Relaxed structures: P63mc AlN(10-10) on P4bm Ba2TiSi2O8(110)

4 cells of AlN(10-10) on 1 of Ba2TiSi2O8(110), with [0001] along [001]; the film is strained by +3.7% and −2.7% in the plane and +0.0% along its normal. The learned potential PET-MAD placed the film on the substrate, for up to three pairs of terminations. DFT then relaxed up to 6 Å on each side of the interface, with the rest of the substrate held and the rest of the film rigid, and the same atoms of each slab alone.

The interface (56 Al, 12 Ba, 56 N, 48 O, 12 Si and 6 Ti atoms), relaxed in r2SCAN+rVV10:
190
Lattice="5.1564 0 0 0 12.0694 0 0 0 50.4" pbc="T T F"
O 1.214 6.59 7.206
Ti 2.772 6.101 7.61
O 2.907 4.425 8.107
O 2.868 1.659 8.5
Ba 0.213 9.157 8.498
Si 2.338 3.06 8.951
O 3.31 7.194 9.004
O 3.54 10.735 9.021
O 0.78 3.306 9.109
Ba 4.92 1.054 9.967
O 1.01 7.575 10.349
O 1.158 10.651 10.308
O 3.107 3.345 10.448
Si 2.758 10.568 10.403
Si 2.593 7.548 10.483
Ba 0.072 5.062 10.798
O 3.171 9.005 10.903
O 3.164 6.544 11.587
O 3.374 11.372 11.676
Si 2.618 3.03 11.998
O 1.032 2.993 12.056
Ba 0.12 9.406 12.537
O 3.32 1.706 12.615
O 3.302 4.273 12.811
O 1.063 0 13.44
Ti 2.764 0 13.44
O 1.063 6.035 13.44
Ti 2.764 6.035 13.44
O 3.326 7.75 14.223
O 3.326 10.354 14.223
Ba 5.144 3.017 14.367
O 1.052 9.052 14.94
Si 2.644 9.052 14.912
O 3.326 0.783 15.155
O 3.326 5.252 15.155
O 1.052 1.499 16.458
Si 2.644 1.472 16.458
O 3.251 3.017 16.458
O 1.052 4.535 16.458
Si 2.644 4.563 16.458
Ba 5.144 6.962 16.458
O 3.251 9.052 16.458
Ba 5.144 11.142 16.458
O 3.326 0.783 17.76
O 3.326 5.252 17.76
O 1.052 9.052 17.976
Si 2.644 9.052 18.003
Ba 5.144 3.017 18.548
O 3.326 7.75 18.692
O 3.326 10.354 18.692
O 1.063 0 19.475
Ti 2.764 0 19.475
O 1.063 6.035 19.475
Ti 2.764 6.035 19.475
O 3.208 4.231 20.096
O 3.413 1.67 20.191
Ba 0.04 9.525 20.392
Si 2.678 2.91 20.902
O 1.103 2.779 20.986
O 3.097 6.569 21.371
O 3.306 11.426 21.451
Ba 0.069 5.135 21.697
O 0.866 7.729 21.991
O 3.127 9.032 22.308
O 3.382 3.142 22.402
Si 2.381 7.559 22.44
O 1.027 10.728 22.637
Si 2.619 10.602 22.68
Ba 0.096 1.041 23.288
O 1.128 3.797 23.67
Si 2.654 3.283 23.867
O 4.966 6.166 24.001
O 2.442 7.155 24.064
Ba 5.114 8.834 24.162
O 3.182 10.799 24.229
O 2.962 1.828 24.502
Ti 1.183 5.568 24.731
O 3.198 4.488 24.787
Al 2.713 10.614 26.067
N 0.84 1.486 26.243
N 0.888 10.488 26.227
Al 2.677 1.503 26.27
N 0.912 7.436 26.348
N 0.944 4.584 26.421
Al 2.719 7.499 26.357
Al 2.856 4.468 26.524
N 3.483 9.05 26.974
Al 0.218 12.024 27.037
N 3.431 12.04 27.045
Al 0.232 2.948 27.126
N 3.471 2.937 27.237
N 3.475 6.048 27.231
Al 0.277 9.04 27.161
Al 0.211 6.043 27.307
N 0.869 2.99 28.945
N 0.875 9.021 28.94
Al 2.801 9.053 28.88
N 0.857 12.035 28.894
Al 2.785 12.036 28.864
Al 2.786 2.957 28.988
N 0.871 6.013 29.036
Al 2.778 6.025 29.012
Al 0.221 1.461 29.825
N 3.447 7.554 29.842
N 3.446 10.535 29.814
Al 0.225 10.553 29.828
N 3.444 1.447 29.855
Al 0.216 4.475 29.868
N 3.444 4.497 29.863
Al 0.216 7.54 29.875
N 0.867 1.482 31.623
Al 2.794 1.481 31.63
N 0.867 4.499 31.623
Al 2.794 4.499 31.63
N 0.867 7.517 31.623
Al 2.794 7.516 31.63
N 0.867 10.534 31.623
Al 2.794 10.533 31.63
Al 0.216 2.991 32.536
N 3.445 2.99 32.543
Al 0.216 6.008 32.536
N 3.445 6.008 32.543
Al 0.216 9.025 32.536
N 3.445 9.025 32.543
Al 0.216 12.043 32.536
N 3.445 12.042 32.543
N 0.867 2.991 34.31
Al 2.794 2.99 34.317
N 0.867 6.008 34.31
Al 2.794 6.007 34.317
N 0.867 9.025 34.31
Al 2.794 9.025 34.317
N 0.867 12.043 34.31
Al 2.794 12.042 34.317
Al 0.216 1.482 35.223
N 3.445 1.482 35.23
Al 0.216 4.499 35.223
N 3.445 4.499 35.23
Al 0.216 7.517 35.223
N 3.445 7.516 35.23
Al 0.216 10.534 35.223
N 3.445 10.534 35.23
N 0.867 1.482 36.998
Al 2.794 1.481 37.004
N 0.867 4.499 36.998
Al 2.794 4.499 37.004
N 0.867 7.517 36.998
Al 2.794 7.516 37.004
N 0.867 10.534 36.998
Al 2.794 10.533 37.004
Al 0.216 2.991 37.91
N 3.445 2.99 37.917
Al 0.216 6.008 37.91
N 3.445 6.008 37.917
Al 0.216 9.025 37.91
N 3.445 9.025 37.917
Al 0.216 12.043 37.91
N 3.445 12.042 37.917
N 0.875 2.99 39.69
Al 2.808 2.99 39.698
N 0.875 6.008 39.69
Al 2.808 6.007 39.698
N 0.875 9.025 39.69
Al 2.808 9.025 39.698
N 0.875 12.042 39.69
Al 2.808 12.042 39.698
Al 0.199 1.482 40.555
N 3.447 1.481 40.593
Al 0.199 4.499 40.555
N 3.447 4.499 40.593
Al 0.199 7.516 40.555
N 3.447 7.516 40.593
Al 0.199 10.534 40.555
N 3.447 10.533 40.593
N 0.902 1.481 42.398
N 0.902 4.498 42.398
N 0.902 7.516 42.398
N 0.902 10.533 42.398
Al 2.832 1.481 42.456
Al 2.832 4.498 42.456
Al 2.832 7.515 42.456
Al 2.832 10.533 42.456
Al 0.081 2.99 43.03
Al 0.081 6.008 43.03
Al 0.081 9.025 43.03
Al 0.081 12.042 43.03
N 3.488 2.989 43.22
N 3.488 6.006 43.22
N 3.488 9.024 43.22
N 3.488 12.041 43.22

The strained slab of P63mc AlN(10-10) alone (56 Al and 56 N atoms), relaxed in r2SCAN+rVV10:
112
Lattice="5.1564 0 0 0 12.0694 0 0 0 30.24" pbc="T T F"
N 0.905 1.481 6.653
N 0.905 4.499 6.653
N 0.905 7.516 6.653
N 0.905 10.533 6.653
Al 2.652 1.481 6.854
Al 2.652 4.499 6.854
Al 2.652 7.516 6.854
Al 2.652 10.533 6.854
Al 0.251 2.99 7.422
Al 0.251 6.007 7.422
Al 0.251 9.025 7.422
Al 0.251 12.042 7.422
N 3.474 2.99 7.492
N 3.474 6.007 7.492
N 3.474 9.025 7.492
N 3.474 12.042 7.492
N 0.865 2.99 9.288
Al 2.777 2.99 9.325
N 0.865 6.007 9.288
Al 2.777 6.008 9.325
N 0.865 9.025 9.288
Al 2.777 9.025 9.325
N 0.865 12.042 9.288
Al 2.777 12.042 9.325
Al 0.226 1.482 10.184
N 3.446 1.481 10.2
Al 0.226 4.499 10.184
N 3.446 4.499 10.2
Al 0.226 7.516 10.184
N 3.446 7.516 10.2
Al 0.226 10.534 10.184
N 3.446 10.533 10.2
N 0.863 1.482 11.973
Al 2.79 1.481 11.98
N 0.863 4.499 11.973
Al 2.79 4.499 11.98
N 0.863 7.517 11.973
Al 2.79 7.516 11.98
N 0.863 10.534 11.973
Al 2.79 10.533 11.98
Al 0.212 2.991 12.886
N 3.441 2.99 12.893
Al 0.212 6.008 12.886
N 3.441 6.008 12.893
Al 0.212 9.025 12.886
N 3.441 9.025 12.893
Al 0.212 12.043 12.886
N 3.441 12.042 12.893
N 0.863 2.991 14.66
Al 2.79 2.99 14.667
N 0.863 6.008 14.66
Al 2.79 6.007 14.667
N 0.863 9.025 14.66
Al 2.79 9.025 14.667
N 0.863 12.043 14.66
Al 2.79 12.042 14.667
Al 0.212 1.482 15.573
N 3.441 1.482 15.58
Al 0.212 4.499 15.573
N 3.441 4.499 15.58
Al 0.212 7.517 15.573
N 3.441 7.516 15.58
Al 0.212 10.534 15.573
N 3.441 10.534 15.58
N 0.863 1.482 17.348
N 0.863 4.499 17.348
N 0.863 7.517 17.348
N 0.863 10.534 17.348
Al 2.79 1.481 17.354
Al 2.79 4.499 17.354
Al 2.79 7.516 17.354
Al 2.79 10.533 17.354
Al 0.212 2.991 18.26
N 3.441 2.99 18.267
Al 0.212 6.008 18.26
N 3.441 6.008 18.267
Al 0.212 9.025 18.26
N 3.441 9.025 18.267
Al 0.212 12.043 18.26
N 3.441 12.042 18.267
N 0.871 2.99 20.04
Al 2.804 2.99 20.048
N 0.871 6.008 20.04
Al 2.804 6.007 20.048
N 0.871 9.025 20.04
Al 2.804 9.025 20.048
N 0.871 12.042 20.04
Al 2.804 12.042 20.048
Al 0.195 1.482 20.905
N 3.443 1.481 20.943
Al 0.195 4.499 20.905
N 3.443 4.499 20.943
Al 0.195 7.516 20.905
N 3.443 7.516 20.943
Al 0.195 10.534 20.905
N 3.443 10.533 20.943
N 0.897 1.481 22.747
N 0.897 4.498 22.747
N 0.897 7.516 22.747
N 0.897 10.533 22.747
Al 2.828 1.481 22.806
Al 2.828 4.498 22.806
Al 2.828 7.515 22.806
Al 2.828 10.533 22.806
Al 0.077 2.99 23.38
Al 0.077 6.008 23.38
Al 0.077 9.025 23.38
Al 0.077 12.042 23.38
N 3.484 2.989 23.57
N 3.484 6.006 23.57
N 3.484 9.024 23.57
N 3.484 12.041 23.57
